Relaxed structures from a DFT study of Mo(N(CH3)2)4 adsorbed on Mo(110) precovered with 24.0 B per nm²

They can include metastable forms and reference structures, such as a clean host or a free molecule. Learned potentials proposed many of the starting structures, and made any amorphous part.

A slab (B42C8H24Mo101N4), relaxed in rev-vdW-DF2 with the first 50 atoms held:
179
Lattice="13.6343 0 0 -4.5448 12.8545 0 0 0 27.5" pbc="T T F"
Mo 0 0 6
Mo 2.727 0 6
Mo 5.454 0 6
Mo 8.181 0 6
Mo 10.907 0 6
Mo -0.909 2.571 6
Mo 1.818 2.571 6
Mo 4.545 2.571 6
Mo 7.272 2.571 6
Mo 9.998 2.571 6
Mo -1.818 5.142 6
Mo 0.909 5.142 6
Mo 3.636 5.142 6
Mo 6.363 5.142 6
Mo 9.089 5.142 6
Mo -2.727 7.713 6
Mo 0 7.713 6
Mo 2.727 7.713 6
Mo 5.454 7.713 6
Mo 8.181 7.713 6
Mo -3.636 10.284 6
Mo -0.909 10.284 6
Mo 1.818 10.284 6
Mo 4.545 10.284 6
Mo 7.272 10.284 6
Mo 0.909 1.286 8.226
Mo 3.636 1.286 8.226
Mo 6.363 1.286 8.226
Mo 9.089 1.286 8.226
Mo 11.816 1.286 8.226
Mo 0 3.856 8.226
Mo 2.727 3.856 8.226
Mo 5.454 3.856 8.226
Mo 8.181 3.856 8.226
Mo 10.907 3.856 8.226
Mo -0.909 6.427 8.226
Mo 1.818 6.427 8.226
Mo 4.545 6.427 8.226
Mo 7.272 6.427 8.226
Mo 9.999 6.427 8.226
Mo -1.818 8.998 8.226
Mo 0.909 8.998 8.226
Mo 3.636 8.998 8.226
Mo 6.363 8.998 8.226
Mo 9.089 8.998 8.226
Mo -2.727 11.569 8.226
Mo 0 11.569 8.226
Mo 2.727 11.569 8.226
Mo 5.454 11.569 8.226
Mo 8.181 11.569 8.226
Mo 8.235 0.032 10.292
Mo 9.048 5.117 10.315
Mo 12.71 2.542 10.409
Mo 7.206 2.558 10.39
Mo 10.032 2.565 10.379
Mo -1.81 5.117 10.378
Mo 6.361 5.161 10.437
Mo -2.675 7.787 10.361
Mo 1.768 10.203 10.404
Mo 2.758 0.033 10.503
Mo 5.406 0.016 10.477
Mo 1.819 2.572 10.518
Mo 4.527 2.578 10.525
Mo 0.892 5.132 10.483
Mo 3.648 5.134 10.492
Mo -0.021 7.674 10.499
Mo 2.72 7.686 10.507
Mo 5.466 7.744 10.51
Mo 8.144 7.784 10.468
Mo 4.606 10.222 10.476
Mo -3.621 10.315 10.501
Mo -0.879 10.307 10.495
Mo 7.283 10.297 10.55
Mo -4.543 12.85 10.518
Mo 6.381 12.809 10.476
Mo 2.871 11.606 12.212
Mo 9.987 6.471 12.277
Mo 9.07 1.321 12.494
Mo 8.182 3.71 12.505
Mo 11.781 1.296 12.627
Mo -0.225 3.773 12.608
Mo 6.492 1.122 12.748
Mo 5.448 3.883 12.72
Mo 10.697 3.977 12.654
Mo 7.371 6.277 12.684
Mo 4.637 6.519 12.691
Mo -2.598 11.665 12.675
Mo 0.91 1.318 12.771
Mo 2.598 3.892 12.845
Mo 1.883 6.323 12.768
Mo -1.054 6.367 12.751
Mo 0.768 8.757 12.815
Mo 9.097 8.938 12.797
Mo -1.887 9.209 12.801
Mo 8.289 11.575 12.826
Mo 3.413 9.012 12.862
Mo 6.391 8.957 12.931
Mo 0.194 11.433 12.945
Mo 3.742 1.393 12.954
Mo 5.502 11.499 12.965
B 1.947 10.438 13.884
B 9.015 5.243 14.029
B 3.763 12.686 14.03
B 10.949 7.497 14.071
B 10.268 2.216 14.166
B 6.956 2.878 14.181
B 7.826 7.888 14.339
B 3.544 10.947 14.338
B 2.108 12.12 14.343
B 6.896 12.598 14.34
B 2.259 0.567 14.384
B 9.974 0.552 14.397
B -0.464 2.125 14.435
B 5.434 2.181 14.438
B 11.72 3.026 14.407
B 0.998 3.148 14.433
B 4.077 3.223 14.436
B 7.338 4.515 14.383
B -1.618 4.754 14.427
B 4.257 4.992 14.412
B 0.225 5.114 14.374
B 10.65 5.792 14.389
B 9.265 6.978 14.395
B -0.958 7.932 14.39
B 4.864 9.861 14.393
B -3.741 12.468 14.444
B 5.248 0.348 14.468
B 12.982 0.411 14.457
B 5.982 5.505 14.463
B 0.393 6.835 14.478
B 3.385 7.164 14.542
B 6.262 7.24 14.465
B 4.828 8.174 14.497
B -1.403 10.931 14.639
B 1.876 7.72 14.68
B -0.417 9.611 14.673
B -0.855 12.574 14.659
B 2.513 2.396 14.894
B -3.133 10.909 14.939
B -0.484 3.693 15.064
B 4.826 6.53 15.121
B 0.465 8.356 15.248
H 8.022 11.099 16.022
N -3.625 10.375 16.24
H 8.165 9.344 16.262
H 10.292 8.289 16.426
Mo -2.567 12.495 16.447
N 2.622 2.026 16.452
H 4.683 1.467 16.587
C 8.574 10.325 16.563
H 0.62 12.176 16.626
H -1.883 9.275 16.742
H 12.548 0.182 16.763
C -2.968 9.222 16.876
H 1.988 3.993 16.962
C 3.956 2.09 17.11
H 0.703 2.75 17.067
H 4.331 3.129 17.126
C 1.764 2.948 17.243
H 0.521 10.539 17.323
C 0.258 11.602 17.484
H 8.435 10.449 17.648
N -1.176 11.767 17.668
C 12.905 0.412 17.772
N 0.711 0.237 17.898
H -3.219 9.206 17.945
H 12.62 1.462 17.991
H 3.849 1.726 18.143
H 1.981 2.828 18.31
H 0.786 11.943 18.395
H 7.814 12.629 18.496
H -1.186 10.031 18.893
C -1.556 11.072 18.901
H -2.64 11.062 19.046
C 1.108 0.643 19.24
H 2.199 0.693 19.345
H 0.684 1.629 19.505
H -1.085 11.575 19.767
H -3.823 12.781 19.992

A slab (B42C8H24Mo101N4, net moment 0.7 μB), relaxed in rev-vdW-DF2 with the first 50 atoms held:
179
Lattice="13.6343 0 0 -4.5448 12.8545 0 0 0 27.5" pbc="T T F"
Mo 0 0 6
Mo 2.727 0 6
Mo 5.454 0 6
Mo 8.181 0 6
Mo 10.907 0 6
Mo -0.909 2.571 6
Mo 1.818 2.571 6
Mo 4.545 2.571 6
Mo 7.272 2.571 6
Mo 9.998 2.571 6
Mo -1.818 5.142 6
Mo 0.909 5.142 6
Mo 3.636 5.142 6
Mo 6.363 5.142 6
Mo 9.089 5.142 6
Mo -2.727 7.713 6
Mo 0 7.713 6
Mo 2.727 7.713 6
Mo 5.454 7.713 6
Mo 8.181 7.713 6
Mo -3.636 10.284 6
Mo -0.909 10.284 6
Mo 1.818 10.284 6
Mo 4.545 10.284 6
Mo 7.272 10.284 6
Mo 0.909 1.286 8.226
Mo 3.636 1.286 8.226
Mo 6.363 1.286 8.226
Mo 9.089 1.286 8.226
Mo 11.816 1.286 8.226
Mo 0 3.856 8.226
Mo 2.727 3.856 8.226
Mo 5.454 3.856 8.226
Mo 8.181 3.856 8.226
Mo 10.907 3.856 8.226
Mo -0.909 6.427 8.226
Mo 1.818 6.427 8.226
Mo 4.545 6.427 8.226
Mo 7.272 6.427 8.226
Mo 9.999 6.427 8.226
Mo -1.818 8.998 8.226
Mo 0.909 8.998 8.226
Mo 3.636 8.998 8.226
Mo 6.363 8.998 8.226
Mo 9.089 8.998 8.226
Mo -2.727 11.569 8.226
Mo 0 11.569 8.226
Mo 2.727 11.569 8.226
Mo 5.454 11.569 8.226
Mo 8.181 11.569 8.226
Mo 8.23 0.006 10.301
Mo 9.044 5.103 10.333
Mo 2.765 0.103 10.371
Mo 7.212 2.544 10.412
Mo 12.705 2.549 10.425
Mo 10.026 2.556 10.38
Mo 6.365 5.143 10.449
Mo 11.797 5.127 10.372
Mo -2.705 7.788 10.386
Mo 1.77 10.215 10.396
Mo 0.02 0.005 10.539
Mo 5.423 0.003 10.493
Mo 1.812 2.607 10.509
Mo 4.54 2.58 10.507
Mo 0.883 5.135 10.482
Mo 3.641 5.141 10.499
Mo -0.043 7.672 10.47
Mo 2.74 7.676 10.479
Mo 5.478 7.73 10.526
Mo 8.148 7.759 10.464
Mo 4.623 10.207 10.486
Mo -3.618 10.328 10.516
Mo -0.893 10.327 10.476
Mo 6.393 12.798 10.48
Mo 7.312 10.284 10.595
Mo 2.885 11.557 12.243
Mo 9.99 6.448 12.308
Mo 9.091 1.284 12.497
Mo 8.186 3.67 12.543
Mo -2.347 11.928 12.523
Mo 11.799 1.29 12.643
Mo -0.223 3.811 12.589
Mo 0.851 8.873 12.634
Mo 5.441 3.823 12.745
Mo 10.715 3.959 12.672
Mo 7.359 6.252 12.689
Mo 4.596 6.462 12.698
Mo 6.525 1.099 12.793
Mo 0.946 1.384 12.789
Mo 2.628 3.939 12.824
Mo -1.036 6.327 12.777
Mo 1.79 6.401 12.775
Mo 3.468 8.987 12.831
Mo -1.902 9.193 12.8
Mo 3.792 1.381 12.878
Mo 9.088 8.907 12.911
Mo 8.432 11.549 12.948
Mo 6.401 8.917 12.953
Mo 0.269 11.379 13.046
Mo 5.537 11.493 12.98
B 8.995 5.217 14.05
B 2.007 10.383 13.958
B -3.337 10.644 14.047
B 3.785 12.664 14.038
B 10.931 7.455 14.123
B 10.262 2.193 14.174
B 6.921 2.845 14.226
B 6.965 12.566 14.344
B 10.038 0.523 14.385
B -0.464 2.112 14.45
B 11.718 2.979 14.414
B 7.323 4.481 14.412
B 4.266 4.893 14.418
B 10.649 5.747 14.409
B 9.256 6.944 14.441
B 7.801 7.826 14.398
B -1.02 7.903 14.406
B 4.904 9.848 14.417
B -1.563 10.813 14.407
B 3.596 10.925 14.374
B 2.14 12.09 14.367
B -3.639 12.384 14.37
B 5.212 0.312 14.508
B 13.061 0.395 14.473
B 2.276 0.628 14.539
B 5.399 2.107 14.539
B 2.398 2.362 14.507
B 4.015 3.137 14.523
B 0.917 3.23 14.473
B -1.627 4.685 14.497
B 5.95 5.461 14.478
B 6.227 7.19 14.474
B 3.333 7.262 14.512
B 4.821 8.163 14.519
B -0.462 9.534 14.507
B -0.932 12.523 14.532
B 0.185 5.005 14.558
B 0.361 6.72 14.616
B 1.774 7.759 14.593
B 4.746 6.49 15.073
B -0.586 3.573 15.465
B 0.338 8.233 15.509
H 2.601 5.965 16.463
H 10.286 5.605 16.74
Mo -0.235 5.851 16.808
N -0.638 3.567 16.975
H 10.87 3.643 16.991
N 0.204 8.183 17.019
H -1.856 8.717 17.062
H 0.237 1.648 17.169
H 1.402 2.988 17.21
H -0.723 10.086 17.173
H 2.31 8.089 17.262
H 11.564 2.056 17.373
H 3.032 4.532 17.422
C 0.405 2.675 17.538
C 11.688 3.143 17.518
C 2.592 5.546 17.476
C -0.903 9.047 17.496
H 1.587 9.668 17.636
C 10.453 6.08 17.711
H 9.97 7.077 17.68
C 1.444 8.576 17.721
N 1.235 5.493 17.997
N -1.764 6.207 18.013
H 3.245 6.168 18.118
H 9.939 5.485 18.491
H 0.346 2.672 18.634
H 11.635 3.377 18.593
H -0.96 9.025 18.59
H 1.381 8.307 18.788
C 1.196 5.046 19.381
C -1.602 6.71 19.371
H 1.868 4.184 19.532
H -0.573 7.03 19.568
H -2.281 7.56 19.569
H 0.181 4.763 19.682
H 1.547 5.858 20.046
H -1.863 5.915 20.099

A slab (B42C8H24Mo101N4), relaxed in rev-vdW-DF2 with the first 50 atoms held:
179
Lattice="13.6343 0 0 -4.5448 12.8545 0 0 0 27.5" pbc="T T F"
Mo 0 0 6
Mo 2.727 0 6
Mo 5.454 0 6
Mo 8.181 0 6
Mo 10.907 0 6
Mo -0.909 2.571 6
Mo 1.818 2.571 6
Mo 4.545 2.571 6
Mo 7.272 2.571 6
Mo 9.998 2.571 6
Mo -1.818 5.142 6
Mo 0.909 5.142 6
Mo 3.636 5.142 6
Mo 6.363 5.142 6
Mo 9.089 5.142 6
Mo -2.727 7.713 6
Mo 0 7.713 6
Mo 2.727 7.713 6
Mo 5.454 7.713 6
Mo 8.181 7.713 6
Mo -3.636 10.284 6
Mo -0.909 10.284 6
Mo 1.818 10.284 6
Mo 4.545 10.284 6
Mo 7.272 10.284 6
Mo 0.909 1.286 8.226
Mo 3.636 1.286 8.226
Mo 6.363 1.286 8.226
Mo 9.089 1.286 8.226
Mo 11.816 1.286 8.226
Mo 0 3.856 8.226
Mo 2.727 3.856 8.226
Mo 5.454 3.856 8.226
Mo 8.181 3.856 8.226
Mo 10.907 3.856 8.226
Mo -0.909 6.427 8.226
Mo 1.818 6.427 8.226
Mo 4.545 6.427 8.226
Mo 7.272 6.427 8.226
Mo 9.999 6.427 8.226
Mo -1.818 8.998 8.226
Mo 0.909 8.998 8.226
Mo 3.636 8.998 8.226
Mo 6.363 8.998 8.226
Mo 9.089 8.998 8.226
Mo -2.727 11.569 8.226
Mo 0 11.569 8.226
Mo 2.727 11.569 8.226
Mo 5.454 11.569 8.226
Mo 8.181 11.569 8.226
Mo 8.227 0.025 10.306
Mo 9.039 5.092 10.327
Mo 2.768 0.094 10.37
Mo 7.185 2.545 10.413
Mo 12.703 2.533 10.428
Mo 10.018 2.554 10.39
Mo 11.818 5.102 10.38
Mo -2.69 7.78 10.375
Mo 8.154 7.759 10.446
Mo 1.758 10.211 10.407
Mo 0.004 0.009 10.523
Mo 1.794 2.592 10.521
Mo 4.528 2.588 10.547
Mo 0.904 5.125 10.515
Mo 3.649 5.147 10.505
Mo 6.349 5.145 10.46
Mo -0.021 7.664 10.509
Mo 2.717 7.69 10.502
Mo 5.484 7.763 10.468
Mo 4.601 10.234 10.479
Mo -3.619 10.32 10.475
Mo -0.862 10.291 10.478
Mo 0.878 12.849 10.486
Mo 6.385 12.804 10.484
Mo 7.304 10.292 10.573
Mo 2.843 11.61 12.234
Mo 9.985 6.44 12.28
Mo -2.432 11.819 12.425
Mo 9.069 1.306 12.507
Mo 8.12 3.678 12.534
Mo 11.809 1.262 12.64
Mo -0.239 3.747 12.617
Mo 4.697 6.627 12.614
Mo 10.661 3.94 12.689
Mo -1.062 6.316 12.743
Mo 7.358 6.273 12.692
Mo 6.465 1.13 12.836
Mo 3.785 1.344 12.773
Mo 1.9 6.297 12.82
Mo 0.774 8.774 12.798
Mo 3.436 9.021 12.818
Mo -1.934 9.181 12.764
Mo 1.008 1.316 12.87
Mo 2.643 3.845 12.933
Mo 5.332 3.889 12.863
Mo 9.075 8.899 12.868
Mo 6.426 8.992 12.915
Mo 8.414 11.54 12.918
Mo 5.5 11.505 12.961
Mo 0.17 11.448 13.207
B 1.991 10.428 13.903
B 8.983 5.216 14.032
B -3.389 10.607 14.028
B 3.777 12.687 14.045
B 10.94 7.433 14.079
B 10.282 2.183 14.161
B 6.88 2.873 14.206
B 4.022 5.334 14.237
B -1.666 10.78 14.346
B 3.578 10.96 14.35
B 6.955 12.541 14.347
B 10.038 0.524 14.38
B 11.742 2.974 14.395
B 7.24 4.528 14.364
B -1.615 4.71 14.441
B 0.215 5.082 14.371
B 5.896 5.551 14.417
B 10.631 5.731 14.391
B 9.258 6.94 14.414
B -1.01 7.894 14.374
B 7.823 7.871 14.384
B 4.879 9.879 14.394
B 2.144 12.114 14.376
B -3.623 12.323 14.362
B 13.061 0.338 14.472
B -0.453 2.062 14.472
B 0.969 3.113 14.469
B 0.372 6.818 14.46
B 3.374 7.158 14.511
B 6.265 7.28 14.475
B 4.826 8.222 14.488
B 5.197 0.329 14.603
B 2.331 0.516 14.611
B 5.356 2.126 14.577
B 2.447 2.253 14.561
B -0.524 9.568 14.568
B 1.849 7.753 14.667
B 3.958 3.217 14.907
B -0.49 3.65 15.098
B 4.83 6.632 15.114
B -0.848 12.352 15.135
B 0.414 8.356 15.2
Mo 3.844 1.386 16.37
H 6.996 1.898 16.405
N 3.933 3.669 16.386
H 2.701 5.404 16.425
H 6.04 3.846 16.585
N -0.825 11.992 16.622
H 0.808 0.816 16.687
H 1.828 3.862 16.658
H 0.376 10.257 16.683
H -2.932 11.778 16.79
H 1.283 11.789 16.821
C 2.75 4.404 16.884
C 5.125 4.19 17.072
H 5.118 5.295 17.059
H -1.995 10.306 17.135
C 0.362 11.274 17.113
C -2.017 11.403 17.255
C 6.814 1.531 17.421
H 7.411 0.609 17.568
C 1.019 1.275 17.659
N 5.402 1.259 17.657
H 0.38 2.178 17.748
N 2.42 1.643 17.792
H 2.836 4.537 17.968
H 7.201 2.281 18.14
H 5.115 3.863 18.123
H 0.313 11.18 18.205
H -2.02 11.647 18.329
H 0.702 0.58 18.462
C 5.272 0.743 19.016
C 2.596 2.292 19.082
H 4.268 0.354 19.212
H 3.594 2.729 19.191
H 1.843 3.088 19.238
H 1.462 12.793 19.204
H 5.491 1.543 19.751
H 2.448 1.561 19.903

A slab (B42C8H24Mo101N4, net moment 0.7 μB), relaxed in rev-vdW-DF2 with the first 50 atoms held:
179
Lattice="13.6343 0 0 -4.5448 12.8545 0 0 0 27.5" pbc="T T F"
Mo 0 0 6
Mo 2.727 0 6
Mo 5.454 0 6
Mo 8.181 0 6
Mo 10.907 0 6
Mo -0.909 2.571 6
Mo 1.818 2.571 6
Mo 4.545 2.571 6
Mo 7.272 2.571 6
Mo 9.998 2.571 6
Mo -1.818 5.142 6
Mo 0.909 5.142 6
Mo 3.636 5.142 6
Mo 6.363 5.142 6
Mo 9.089 5.142 6
Mo -2.727 7.713 6
Mo 0 7.713 6
Mo 2.727 7.713 6
Mo 5.454 7.713 6
Mo 8.181 7.713 6
Mo -3.636 10.284 6
Mo -0.909 10.284 6
Mo 1.818 10.284 6
Mo 4.545 10.284 6
Mo 7.272 10.284 6
Mo 0.909 1.286 8.226
Mo 3.636 1.286 8.226
Mo 6.363 1.286 8.226
Mo 9.089 1.286 8.226
Mo 11.816 1.286 8.226
Mo 0 3.856 8.226
Mo 2.727 3.856 8.226
Mo 5.454 3.856 8.226
Mo 8.181 3.856 8.226
Mo 10.907 3.856 8.226
Mo -0.909 6.427 8.226
Mo 1.818 6.427 8.226
Mo 4.545 6.427 8.226
Mo 7.272 6.427 8.226
Mo 9.999 6.427 8.226
Mo -1.818 8.998 8.226
Mo 0.909 8.998 8.226
Mo 3.636 8.998 8.226
Mo 6.363 8.998 8.226
Mo 9.089 8.998 8.226
Mo -2.727 11.569 8.226
Mo 0 11.569 8.226
Mo 2.727 11.569 8.226
Mo 5.454 11.569 8.226
Mo 8.181 11.569 8.226
Mo 8.236 0.026 10.285
Mo 9.041 5.111 10.309
Mo 7.205 2.548 10.392
Mo 12.715 2.543 10.409
Mo 10.03 2.567 10.373
Mo -1.811 5.123 10.367
Mo 6.361 5.156 10.437
Mo -2.67 7.798 10.363
Mo 1.759 10.213 10.411
Mo -0.001 0.005 10.529
Mo 2.748 0.036 10.498
Mo 1.818 2.57 10.512
Mo 4.53 2.568 10.515
Mo 0.891 5.136 10.478
Mo 3.646 5.136 10.482
Mo -0.02 7.683 10.506
Mo 2.717 7.689 10.506
Mo 5.468 7.74 10.508
Mo 8.148 7.785 10.463
Mo 4.609 10.222 10.481
Mo -3.618 10.328 10.511
Mo -0.877 10.309 10.519
Mo 6.388 12.807 10.474
Mo 0.858 12.852 10.487
Mo 7.293 10.299 10.564
Mo 2.882 11.605 12.214
Mo 9.989 6.462 12.254
Mo 9.095 1.313 12.479
Mo 8.179 3.7 12.507
Mo 11.803 1.306 12.618
Mo -0.241 3.791 12.596
Mo 10.699 3.977 12.643
Mo 6.513 1.157 12.702
Mo 2.631 3.875 12.748
Mo 5.437 3.87 12.728
Mo 7.373 6.277 12.681
Mo -1.05 6.371 12.738
Mo 4.638 6.507 12.685
Mo -2.588 11.697 12.671
Mo 1.877 6.321 12.759
Mo 0.782 8.775 12.821
Mo 9.102 8.934 12.817
Mo 3.434 9.004 12.835
Mo -1.891 9.251 12.847
Mo 0.973 1.31 12.859
Mo 3.765 1.344 12.928
Mo 6.391 8.947 12.92
Mo 8.336 11.587 12.868
Mo 5.53 11.492 12.976
Mo 0.196 11.461 13.157
B 1.992 10.433 13.896
B 9.018 5.233 14.011
B 10.942 7.487 14.038
B 3.8 12.682 14.031
B 10.266 2.222 14.157
B 6.945 2.885 14.185
B 9.25 6.961 14.35
B 7.815 7.877 14.325
B 3.582 10.946 14.338
B 2.158 12.122 14.326
B 6.918 12.62 14.335
B 5.303 0.388 14.386
B 13.008 0.444 14.402
B 9.984 0.555 14.4
B -0.471 2.17 14.377
B 5.425 2.185 14.444
B 11.71 3.039 14.406
B 7.338 4.517 14.377
B -1.623 4.762 14.423
B 4.252 4.987 14.435
B 0.222 5.109 14.369
B 10.645 5.798 14.381
B -0.957 7.928 14.381
B 4.876 9.843 14.395
B 2.444 2.413 14.511
B 0.981 3.23 14.478
B 4.03 3.217 14.49
B 5.98 5.498 14.457
B 0.39 6.833 14.467
B 3.383 7.127 14.538
B 6.258 7.233 14.462
B 4.821 8.158 14.498
B 2.311 0.664 14.64
B -1.464 10.898 14.633
B -3.678 12.544 14.59
B 1.877 7.71 14.682
B -0.444 9.583 14.688
B -3.319 10.801 14.772
B -0.501 3.704 15.092
B 4.831 6.522 15.126
B -0.782 12.602 15.061
B 0.469 8.346 15.252
H 7.68 9.83 16.007
N 9.757 10.267 16.091
H 9.458 8.187 16.249
H 8.067 11.557 16.225
H -2.466 8.7 16.364
C 8.365 10.543 16.503
H 13.191 0.867 16.606
C 10.141 8.956 16.638
H 0.827 10.982 16.569
Mo -2.392 11.9 16.558
N -0.361 12.747 16.593
H 5.249 1.714 16.816
H 3.477 1.882 16.874
H 1.72 12.495 16.874
C 0.782 11.952 17.075
C 4.316 1.244 17.171
H 0.379 2.273 17.333
C 0.103 1.211 17.489
H -0.326 9.668 17.506
H 8.287 10.418 17.593
N 1.28 0.4 17.743
H 10.038 8.972 17.727
N -1.993 10.771 18.225
H 0.687 11.808 18.161
H 4.367 1.155 18.265
H 13.063 1.169 18.366
C -0.941 9.784 18.404
H -1.382 8.789 18.623
H 2.175 1.898 18.942
C 1.864 0.84 19.01
H -3.788 11.318 19.219
H 2.727 0.228 19.287
H -0.285 10.032 19.263
C -2.907 10.681 19.356
H -3.255 9.642 19.522
H 1.106 0.778 19.813
H -2.397 10.979 20.295
